Relaxed surfaces of Ta12Al (R-3m)

Miller indices refer to the conventional cell with roughly a = 5.4 Å, c = 28.4 Å. A slab's termination, or an adsorbate's site, needn't be the most stable one. Unless it was free, the lattice is the bulk crystal's, which may come from another functional.

A (01-12) slab (4 Al and 48 Ta atoms), relaxed in r2SCAN with the first 26 atoms held:
52
Lattice="10.1871 0 0 0 10.6077 0 0 0 23.6617" pbc="T T F"
Ta 6.915 1.314 10.425
Ta 4.194 2.652 10.377
Ta 6.915 3.989 10.425
Ta 6.915 6.618 10.425
Ta 4.194 7.956 10.377
Ta 6.915 9.293 10.425
Ta 9.736 0 10.519
Ta 9.736 5.304 10.519
Ta 1.208 2.652 11.027
Ta 1.208 7.956 11.027
Ta 2.495 0 11.447
Ta 2.495 5.304 11.447
Al 8.806 2.652 11.831
Al 8.806 7.956 11.831
Ta 4.931 0 12.215
Ta 4.931 5.304 12.215
Ta 6.218 2.652 12.634
Ta 6.218 7.956 12.634
Ta 7.877 0 13.143
Ta 7.877 5.304 13.143
Ta 0.511 1.314 13.237
Ta 0.511 3.989 13.237
Ta 0.511 6.618 13.237
Ta 0.511 9.293 13.237
Ta 3.232 2.652 13.285
Ta 3.232 7.956 13.285
Al 10.056 0 7.689
Ta 7.426 0 8.103
Ta 5.917 2.594 8.262
Ta 5.917 8.013 8.262
Ta 7.945 5.304 8.384
Ta 2.025 1.289 8.817
Ta 2.025 9.319 8.817
Ta 1.84 4.027 8.864
Ta 1.84 6.581 8.864
Ta 9.202 2.464 9.003
Ta 9.202 8.143 9.003
Ta 4.683 0 9.106
Ta 4.569 5.304 9.238
Ta 2.857 5.304 14.424
Ta 2.743 0 14.556
Ta 8.41 2.464 14.659
Ta 8.41 8.143 14.659
Ta 5.401 1.289 14.844
Ta 5.586 4.027 14.798
Ta 5.586 6.581 14.798
Ta 5.401 9.319 14.844
Ta 9.668 5.304 15.278
Ta 1.509 2.594 15.4
Ta 1.509 8.013 15.4
Ta 0 0 15.558
Al 7.556 0 15.973

A (01-12) slab (4 Al and 48 Ta atoms), relaxed in r2SCAN with the first 27 atoms held:
52
Lattice="10.1871 0 0 0 10.6077 0 0 0 23.6617" pbc="T T F"
Al 10.056 0 6.439
Ta 7.426 0 6.853
Ta 5.917 2.594 7.012
Ta 5.917 8.013 7.012
Ta 7.945 5.304 7.134
Ta 2.025 1.289 7.567
Ta 1.84 4.027 7.614
Ta 1.84 6.581 7.614
Ta 2.025 9.319 7.567
Ta 9.202 2.464 7.753
Ta 9.202 8.143 7.753
Ta 4.683 0 7.856
Ta 4.569 5.304 7.988
Ta 4.194 2.652 9.127
Ta 4.194 7.956 9.127
Ta 6.915 1.314 9.175
Ta 6.915 3.989 9.175
Ta 6.915 6.618 9.175
Ta 6.915 9.293 9.175
Ta 9.736 0 9.269
Ta 9.736 5.304 9.269
Ta 1.208 2.652 9.777
Ta 1.208 7.956 9.777
Ta 2.495 0 10.197
Ta 2.495 5.304 10.197
Al 8.806 2.652 10.581
Al 8.806 7.956 10.581
Ta 4.992 0 11.019
Ta 5.012 5.304 10.997
Ta 6.24 2.632 11.498
Ta 6.24 7.975 11.498
Ta 7.799 5.304 11.83
Ta 7.824 0 11.852
Ta 3.302 2.686 11.891
Ta 3.302 7.922 11.891
Ta 0.491 1.319 12.02
Ta 0.491 9.289 12.02
Ta 0.459 3.991 12.191
Ta 0.459 6.616 12.191
Ta 2.934 5.304 13.139
Ta 2.791 0 13.207
Ta 8.351 2.463 13.453
Ta 8.351 8.145 13.453
Ta 5.654 4.042 13.647
Ta 5.654 6.566 13.647
Ta 5.311 1.317 13.677
Ta 5.311 9.291 13.677
Ta 1.815 2.522 14.098
Ta 9.145 5.304 14.084
Ta 1.815 8.085 14.098
Ta 10.145 0 14.282
Al 7.512 0 14.722

A (01-12) slab with H added as an adsorbate (4 Al, 1 H and 48 Ta atoms), relaxed in r2SCAN with the first 27 atoms held:
53
Lattice="10.1871 0 0 0 10.6077 0 0 0 23.6617" pbc="T T F"
Al 10.056 0 6.439
Ta 7.426 0 6.853
Ta 5.917 2.594 7.012
Ta 5.917 8.013 7.012
Ta 7.945 5.304 7.134
Ta 2.025 1.289 7.567
Ta 1.84 4.027 7.614
Ta 1.84 6.581 7.614
Ta 2.025 9.319 7.567
Ta 9.202 2.464 7.753
Ta 9.202 8.143 7.753
Ta 4.683 0 7.856
Ta 4.569 5.304 7.988
Ta 4.194 2.652 9.127
Ta 4.194 7.956 9.127
Ta 6.915 1.314 9.175
Ta 6.915 3.989 9.175
Ta 6.915 6.618 9.175
Ta 6.915 9.293 9.175
Ta 9.736 0 9.269
Ta 9.736 5.304 9.269
Ta 1.208 2.652 9.777
Ta 1.208 7.956 9.777
Ta 2.495 0 10.197
Ta 2.495 5.304 10.197
Al 8.806 2.652 10.581
Al 8.806 7.956 10.581
Ta 4.988 0.024 11.015
Ta 5.015 5.306 11.012
Ta 6.232 2.65 11.507
Ta 6.246 7.989 11.511
Ta 7.809 5.342 11.809
Ta 3.314 7.92 11.843
Ta 3.291 2.674 11.914
Ta 7.825 10.603 11.859
Ta 0.489 1.296 11.97
Ta 0.507 9.253 12.063
Ta 0.452 4.002 12.17
Ta 0.468 6.617 12.208
Ta 2.778 0.005 13.185
Ta 2.945 5.286 13.152
Ta 8.387 2.471 13.505
Ta 8.295 8.114 13.456
Ta 5.515 6.593 13.645
Ta 5.242 1.359 13.671
Ta 5.925 4.088 13.703
Ta 5.266 9.305 13.684
Ta 1.659 2.485 14.108
Ta 9.137 5.223 14.125
Ta 1.975 7.991 14.082
Ta 10.03 0.055 14.224
Al 7.434 0.011 14.72
H 7.73 3.886 14.767

A (01-12) slab with H added as an adsorbate (4 Al, 1 H and 48 Ta atoms), relaxed in r2SCAN with the first 27 atoms held:
53
Lattice="10.1871 0 0 0 10.6077 0 0 0 23.6617" pbc="T T F"
Al 10.056 0 6.439
Ta 7.426 0 6.853
Ta 5.917 2.594 7.012
Ta 5.917 8.013 7.012
Ta 7.945 5.304 7.134
Ta 2.025 1.289 7.567
Ta 1.84 4.027 7.614
Ta 1.84 6.581 7.614
Ta 2.025 9.319 7.567
Ta 9.202 2.464 7.753
Ta 9.202 8.143 7.753
Ta 4.683 0 7.856
Ta 4.569 5.304 7.988
Ta 4.194 2.652 9.127
Ta 4.194 7.956 9.127
Ta 6.915 1.314 9.175
Ta 6.915 3.989 9.175
Ta 6.915 6.618 9.175
Ta 6.915 9.293 9.175
Ta 9.736 0 9.269
Ta 9.736 5.304 9.269
Ta 1.208 2.652 9.777
Ta 1.208 7.956 9.777
Ta 2.495 0 10.197
Ta 2.495 5.304 10.197
Al 8.806 2.652 10.581
Al 8.806 7.956 10.581
Ta 4.988 0.017 11.03
Ta 5.009 5.295 10.998
Ta 6.23 2.641 11.495
Ta 6.24 7.979 11.497
Ta 7.812 0.005 11.865
Ta 3.289 2.657 11.905
Ta 7.792 5.326 11.861
Ta 3.313 7.908 11.879
Ta 0.483 1.283 11.981
Ta 0.477 3.984 12.131
Ta 0.501 9.26 12.07
Ta 0.45 6.622 12.21
Ta 2.9 5.273 13.14
Ta 2.808 10.584 13.204
Ta 8.435 2.488 13.45
Ta 8.261 8.153 13.492
Ta 5.458 6.581 13.626
Ta 5.249 1.363 13.697
Ta 5.823 4.065 13.65
Ta 5.421 9.325 13.709
Ta 1.691 2.47 14.104
Ta 9.275 5.213 14.084
Ta 1.907 7.997 14.108
Ta 10.16 0.017 14.286
Al 7.531 0.145 14.725
H 6.569 7.939 14.686

A (01-12) slab (4 Al and 48 Ta atoms), relaxed in r2SCAN with the first 27 atoms held:
52
Lattice="10.1871 0 0 0 10.6077 0 0 0 23.6617" pbc="T T F"
Al 10.056 0 6.439
Ta 7.426 0 6.853
Ta 5.917 2.594 7.012
Ta 5.917 8.013 7.012
Ta 7.945 5.304 7.134
Ta 2.025 1.289 7.567
Ta 1.84 4.027 7.614
Ta 1.84 6.581 7.614
Ta 2.025 9.319 7.567
Ta 9.202 2.464 7.753
Ta 9.202 8.143 7.753
Ta 4.683 0 7.856
Ta 4.569 5.304 7.988
Ta 4.194 2.652 9.127
Ta 4.194 7.956 9.127
Ta 6.915 1.314 9.175
Ta 6.915 3.989 9.175
Ta 6.915 6.618 9.175
Ta 6.915 9.293 9.175
Ta 9.736 0 9.269
Ta 9.736 5.304 9.269
Ta 1.208 2.652 9.777
Ta 1.208 7.956 9.777
Ta 2.495 0 10.197
Ta 2.495 5.304 10.197
Al 8.806 2.652 10.581
Al 8.806 7.956 10.581
Ta 4.99 0.013 11.018
Ta 5.012 5.306 11.004
Ta 6.227 2.643 11.492
Ta 6.247 7.98 11.51
Ta 7.8 5.324 11.85
Ta 7.823 0.002 11.852
Ta 3.291 2.673 11.924
Ta 3.31 7.925 11.859
Ta 0.48 1.287 11.979
Ta 0.471 3.988 12.144
Ta 0.499 9.263 12.057
Ta 0.463 6.618 12.212
Ta 2.929 5.302 13.138
Ta 2.791 0.003 13.207
Ta 8.321 8.135 13.445
Ta 8.404 2.447 13.461
Ta 5.488 6.592 13.639
Ta 5.307 1.339 13.678
Ta 5.804 4.065 13.66
Ta 5.331 9.32 13.68
Ta 1.655 2.481 14.109
Ta 9.222 5.206 14.082
Ta 1.938 8.031 14.096
Ta 10.153 0.018 14.294
Al 7.519 0.017 14.726
